Relaxed structures: I4/mmm In(101) on P63/mmc Zr(0001)

1 cell of In(101) on 1 of Zr(0001), with [010] along [11-20]; the film is strained by −2.1% and −2.8% in the plane and +4.0% along its normal. The learned potential PET-MAD placed the film on the substrate, for up to three pairs of terminations. DFT then relaxed up to 6 Å on each side of the interface, with the rest of the substrate held and the rest of the film rigid, and the same atoms of each slab alone.

The interface (In5Zr5), relaxed in r2SCAN+rVV10:
10
Lattice="3.2363 0 0 -1.6182 2.8027 0 0 0 38.4" pbc="T T F"
Zr 1.607 0.934 7.324
Zr 0.001 1.866 9.751
Zr 1.618 0.934 12.359
Zr -0.003 1.86 14.932
Zr 1.614 0.917 17.423
In 1.597 2.792 19.923
In 1.544 0.92 22.534
In 1.546 0.962 25.593
In -0.067 1.918 28.357
In 3.166 0.075 31.131

The strained slab of I4/mmm In(101) alone (In5), relaxed in r2SCAN+rVV10:
5
Lattice="3.2363 0 0 -1.6182 2.8027 0 0 0 25.6" pbc="T T F"
In 0.149 1.757 7.142
In 3.173 0.006 9.966
In 1.577 0.943 12.792
In -0.036 1.9 15.555
In 3.197 0.057 18.329
